Relaxed surfaces of CuMn2Te6 (Pbca)

Miller indices refer to the conventional cell with roughly a = 20.5 Å, b = 6.8 Å, c = 6.8 Å. A slab's termination, or an adsorbate's site, needn't be the most stable one. Unless it was free, the lattice is the bulk crystal's, which may come from another functional.

A (001) slab with H added as an adsorbate (8 Cu, 1 H, 16 Mn and 48 Te atoms, net moment 1 μB), relaxed in r2SCAN with the first 36 atoms held:
73
Lattice="6.8468 0 0 0 20.404 0 0 0 26.1885" pbc="T T F"
Te 2.451 4.234 5.792
Te 5.875 5.97 5.792
Te 2.485 10.97 5.928
Te 5.96 12.628 5.855
Te 2.537 17.98 5.854
Te 5.909 19.638 5.926
Mn 6.789 3.512 6.856
Mn 3.365 6.693 6.856
Mn 3.458 13.445 6.851
Mn 0.035 17.164 6.85
Cu 0.031 10.382 6.985
Cu 3.455 20.226 6.984
Te 4.142 2.514 7.227
Te 0.718 7.691 7.226
Te 0.77 14.389 7.266
Te 4.194 16.219 7.266
Te 0.776 0.79 7.429
Te 4.2 9.415 7.429
Te 0.856 4.225 9.368
Te 4.279 5.98 9.368
Te 0.884 10.96 9.394
Te 4.266 12.733 9.399
Te 0.842 17.876 9.398
Te 4.308 19.65 9.394
Mn 3.501 3.29 10.044
Mn 0.077 6.915 10.043
Mn 0.07 13.616 10.049
Mn 3.493 16.993 10.049
Cu 0.066 0.053 10.072
Cu 3.489 10.152 10.073
Te 6.118 2.561 10.921
Te 2.694 7.644 10.921
Te 2.678 14.403 10.935
Te 6.101 16.207 10.935
Te 2.619 0.741 10.975
Te 6.043 9.464 10.975
Te 2.683 4.2 12.749
Te 6.106 6.004 12.746
Te 2.617 10.937 12.705
Te 6.043 19.665 12.71
Te 6.115 12.757 12.762
Te 2.69 17.842 12.757
Mn 0.076 3.414 13.637
Mn 3.5 6.788 13.634
Cu 0.072 10.262 13.615
Mn 3.485 13.491 13.623
Mn 0.076 17.106 13.648
Cu 3.5 20.349 13.62
Te 0.893 0.758 14.286
Te 4.271 2.534 14.29
Te 0.848 7.672 14.286
Te 4.318 9.443 14.279
Te 4.278 16.177 14.3
Te 0.813 14.394 14.391
Te 0.783 11.017 16.236
Te 4.216 19.616 16.26
Te 0.777 4.2 16.42
Te 4.204 6.027 16.418
Te 4.181 12.732 16.386
Te 0.733 17.887 16.439
Cu 0.041 0.184 16.698
Cu 3.504 10.043 16.689
Mn 3.463 3.241 16.834
Mn 0.04 6.987 16.832
Mn 3.386 16.891 16.806
Mn 6.812 13.65 16.888
Te 2.488 0.761 17.763
Te 5.973 2.433 17.828
Te 2.549 7.807 17.808
Te 5.936 9.464 17.771
Te 2.468 14.413 17.836
Te 5.923 16.126 17.857
H 6.508 13.111 18.341

A (001) slab with CO added as an adsorbate (1 C, 8 Cu, 16 Mn, 1 O and 48 Te atoms, net moment 3.2 μB), relaxed in r2SCAN with the first 36 atoms held:
74
Lattice="6.8468 0 0 0 20.404 0 0 0 26.1885" pbc="T T F"
Te 2.451 4.234 5.792
Te 5.875 5.97 5.792
Te 2.485 10.97 5.928
Te 5.96 12.628 5.855
Te 2.537 17.98 5.854
Te 5.909 19.638 5.926
Mn 6.789 3.512 6.856
Mn 3.365 6.693 6.856
Mn 3.458 13.445 6.851
Mn 0.035 17.164 6.85
Cu 0.031 10.382 6.985
Cu 3.455 20.226 6.984
Te 4.142 2.514 7.227
Te 0.718 7.691 7.226
Te 0.77 14.389 7.266
Te 4.194 16.219 7.266
Te 0.776 0.79 7.429
Te 4.2 9.415 7.429
Te 0.856 4.225 9.368
Te 4.279 5.98 9.368
Te 0.884 10.96 9.394
Te 4.266 12.733 9.399
Te 0.842 17.876 9.398
Te 4.308 19.65 9.394
Mn 3.501 3.29 10.044
Mn 0.077 6.915 10.043
Mn 0.07 13.616 10.049
Mn 3.493 16.993 10.049
Cu 0.066 0.053 10.072
Cu 3.489 10.152 10.073
Te 6.118 2.561 10.921
Te 2.694 7.644 10.921
Te 2.678 14.403 10.935
Te 6.101 16.207 10.935
Te 2.619 0.741 10.975
Te 6.043 9.464 10.975
Te 6.112 6.014 12.748
Te 2.601 10.948 12.731
Te 2.688 17.84 12.741
Te 6.045 19.664 12.712
Te 2.687 4.2 12.755
Te 6.094 12.772 12.757
Mn 0.081 3.418 13.643
Mn 3.504 6.789 13.633
Cu 0.04 10.285 13.593
Mn 3.442 13.509 13.612
Mn 0.087 17.08 13.644
Cu 3.509 20.339 13.629
Te 0.9 0.754 14.287
Te 4.276 2.532 14.296
Te 0.854 7.691 14.287
Te 4.323 9.442 14.273
Te 4.274 16.171 14.275
Te 0.757 14.346 14.483
Te 0.73 11.133 16.246
Te 4.271 12.743 16.324
Te 4.226 19.592 16.289
Te 0.777 4.215 16.432
Te 4.214 6.046 16.418
Te 0.735 17.864 16.382
Cu 0.037 0.196 16.696
Cu 3.682 10.033 16.715
Mn 3.469 3.241 16.84
Mn 0.059 6.995 16.826
Mn 3.368 16.851 16.775
Mn 6.768 13.564 16.937
Te 5.983 15.967 17.735
Te 2.481 0.754 17.764
Te 5.973 2.44 17.836
Te 2.555 7.849 17.778
Te 6.013 9.449 17.812
Te 2.388 14.343 17.751
C 6.382 13.031 18.608
O 6.146 12.696 19.684

A (001) slab (8 Cu, 16 Mn and 48 Te atoms), relaxed in r2SCAN with the first 36 atoms held:
72
Lattice="6.8468 0 0 0 20.404 0 0 0 26.1885" pbc="T T F"
Te 2.451 4.234 5.792
Te 5.875 5.97 5.792
Te 2.485 10.97 5.928
Te 5.96 12.628 5.855
Te 2.537 17.98 5.854
Te 5.909 19.638 5.926
Mn 6.789 3.512 6.856
Mn 3.365 6.693 6.856
Mn 3.458 13.445 6.851
Mn 0.035 17.164 6.85
Cu 0.031 10.382 6.985
Cu 3.455 20.226 6.984
Te 4.142 2.514 7.227
Te 0.718 7.691 7.226
Te 0.77 14.389 7.266
Te 4.194 16.219 7.266
Te 0.776 0.79 7.429
Te 4.2 9.415 7.429
Te 0.856 4.225 9.368
Te 4.279 5.98 9.368
Te 0.884 10.96 9.394
Te 4.266 12.733 9.399
Te 0.842 17.876 9.398
Te 4.308 19.65 9.394
Mn 3.501 3.29 10.044
Mn 0.077 6.915 10.043
Mn 0.07 13.616 10.049
Mn 3.493 16.993 10.049
Cu 0.066 0.053 10.072
Cu 3.489 10.152 10.073
Te 6.118 2.561 10.921
Te 2.694 7.644 10.921
Te 2.678 14.403 10.935
Te 6.101 16.207 10.935
Te 2.619 0.741 10.975
Te 6.043 9.464 10.975
Te 2.679 4.201 12.749
Te 6.103 6.005 12.748
Te 2.62 10.944 12.712
Te 6.04 19.666 12.71
Te 6.12 12.763 12.765
Te 2.694 17.846 12.766
Mn 0.071 3.413 13.634
Mn 3.497 6.791 13.635
Cu 0.065 10.254 13.609
Mn 3.498 13.492 13.643
Mn 0.074 17.117 13.644
Cu 3.496 20.348 13.624
Te 0.886 0.757 14.29
Te 4.266 2.532 14.288
Te 0.847 7.672 14.286
Te 4.313 9.446 14.289
Te 0.854 14.426 14.323
Te 4.277 16.183 14.322
Te 0.775 10.997 16.254
Te 4.199 19.619 16.262
Te 0.77 4.194 16.416
Te 4.197 6.018 16.416
Te 4.139 12.72 16.462
Te 0.715 17.89 16.461
Cu 0.028 0.181 16.702
Cu 3.453 10.036 16.698
Mn 3.458 3.238 16.833
Mn 0.036 6.972 16.83
Mn 6.783 13.714 16.833
Mn 3.363 16.895 16.832
Te 2.479 0.767 17.767
Te 5.965 2.432 17.83
Te 2.541 7.785 17.821
Te 5.913 9.443 17.765
Te 2.447 14.439 17.901
Te 5.873 16.172 17.901
